Relaxed crystal structures

ZnTiMoO6 (R3), relaxed in r2SCAN:
{"group": "R3", "cell": {"a": 5.129, "c": 13.666}, "sites": [["Zn", "3a", 0, 0, 0.283], ["Ti", "3a", 0, 0, 0.5207], ["Mo", "3a", 0, 0, 0.0181], ["O", "9b", 0.0788, 0.337, 0.0796], ["O", "9b", 0.6649, 0.9606, 0.5841]]}

ZnMoO3(TeO3) (R3), relaxed in r2SCAN:
{"group": "R3", "cell": {"a": 5.204, "c": 16.691}, "sites": [["Zn", "3a", 0, 0, 0.307], ["Te", "3a", 0, 0, 0.5297], ["Mo", "3a", 0, 0, 0.0048], ["O", "9b", 0.0445, 0.3242, 0.0488], ["O", "9b", 0.6667, 0.9792, 0.5829]]}

ZnMoO4 (I41md), relaxed in r2SCAN:
{"group": "I4_1md", "cell": {"a": 6.523, "c": 6.264}, "sites": [["Mo", "4a", 0, 0, 0], ["Zn", "4a", 0, 0, 0.5039], ["O", "8b", 0, 0.2059, 0.8133], ["O", "8b", 0, 0.1988, 0.2553]]}

PbZnTi2O6 (R3), relaxed in r2SCAN:
{"group": "R3", "cell": {"a": 5.347, "c": 13.907}, "sites": [["Pb", "3a", 0, 0, 0.99], ["Zn", "3a", 0, 0, 0.5159], ["Ti", "3a", 0, 0, 0.2323], ["Ti", "3a", 0, 0, 0.7376], ["O", "9b", 0.4591, 0.0095, 0.9643], ["O", "9b", 0.0048, 0.6236, 0.4681]]}

ZnV2O6 (R3), relaxed in r2SCAN:
{"group": "R3", "cell": {"a": 5.012, "c": 13.43}, "sites": [["Zn", "3a", 0, 0, 0.29], ["V", "3a", 0, 0, 0.5162], ["V", "3a", 0, 0, 0.0167], ["O", "9b", 0.0761, 0.3362, 0.0707], ["O", "9b", 0.6764, 0.9616, 0.5729]]}
